Relaxed surfaces of MoCrAlO6 (P42nm)

Miller indices refer to the conventional cell with roughly a = 4.5 Å, c = 8.7 Å. A slab's termination, or an adsorbate's site, needn't be the most stable one. Unless it was free, the lattice is the bulk crystal's, which may come from another functional.

A (110) slab (6 Al, 6 Cr, 6 Mo and 36 O atoms), relaxed in r2SCAN+U with the first 15 atoms held:
54
Lattice="6.4101 0 0 0 8.7216 0 0 0 24.8758" pbc="T T F"
O 6.402 0.033 6.004
O 3.193 5.793 6.705
O 3.197 2.844 6.812
Mo 6.401 0.011 7.69
Mo 3.195 4.358 7.741
O 1.198 4.407 7.818
O 5.196 4.407 7.82
O 1.339 1.39 7.904
O 5.052 1.389 7.898
O 1.221 7.198 7.875
O 5.171 7.202 7.887
Cr 6.401 2.911 8.093
Al 6.401 5.812 8.119
Cr 3.196 7.16 8.104
Al 3.195 1.596 8.235
O 3.196 0.046 9.178
O 3.198 3.019 9.269
O 3.188 5.714 9.265
O 6.406 0.049 9.898
O 6.4 5.752 9.904
O 6.405 2.89 9.971
Mo 3.198 0.032 11.189
O 1.922 1.403 11.19
O 4.476 1.401 11.187
Al 6.404 1.355 11.187
Cr 3.199 2.979 11.189
O 1.912 4.432 11.19
O 4.485 4.437 11.187
Mo 6.403 4.406 11.189
Al 3.195 5.805 11.189
O 1.984 7.283 11.19
O 4.411 7.281 11.187
Cr 6.403 7.385 11.188
O 6.405 2.891 12.407
O 6.404 0.05 12.478
O 6.399 5.752 12.474
O 3.204 3.019 13.109
O 3.193 5.715 13.112
O 3.203 0.046 13.199
Al 3.202 1.597 14.142
Cr 6.404 2.912 14.283
Al 6.404 5.812 14.259
Cr 3.202 7.16 14.273
O 1.344 1.391 14.468
O 5.058 1.391 14.482
O 1.226 7.2 14.497
O 5.175 7.201 14.494
O 1.202 4.408 14.557
Mo 3.199 4.358 14.637
O 5.2 4.407 14.56
Mo 6.408 0.012 14.685
O 3.2 2.845 15.565
O 3.197 5.793 15.673
O 0.005 0.036 16.371
